Relaxed crystal structures

HgVO3 (R-3c), relaxed in r2SCAN:
{"group": "R-3c", "cell": {"a": 5.326, "c": 13.361}, "sites": [["Hg", "6a", 0, 0, 0.25], ["V", "6b", 0, 0, 0], ["O", "18e", 0.5763, 0, 0.25]]}

CuVO3 (R-3c), relaxed in r2SCAN:
{"group": "R-3c", "cell": {"a": 4.988, "c": 13.301}, "sites": [["Cu", "6a", 0, 0, 0.25], ["V", "6b", 0, 0, 0], ["O", "18e", 0.6141, 0, 0.25]]}

PbVO3 (Pm-3m), relaxed in r2SCAN:
{"group": "Pm-3m", "cell": {"a": 3.874}, "sites": [["Pb", "1a", 0, 0, 0], ["V", "1b", 0.5, 0.5, 0.5], ["O", "3c", 0, 0.5, 0.5]]}

InVO3 (Pm-3m), relaxed in r2SCAN:
{"group": "Pm-3m", "cell": {"a": 3.816}, "sites": [["In", "1a", 0, 0, 0], ["V", "1b", 0.5, 0.5, 0.5], ["O", "3c", 0, 0.5, 0.5]]}

TlVO3 (Pm-3m), relaxed in r2SCAN:
{"group": "Pm-3m", "cell": {"a": 3.853}, "sites": [["Tl", "1a", 0, 0, 0], ["V", "1b", 0.5, 0.5, 0.5], ["O", "3c", 0, 0.5, 0.5]]}
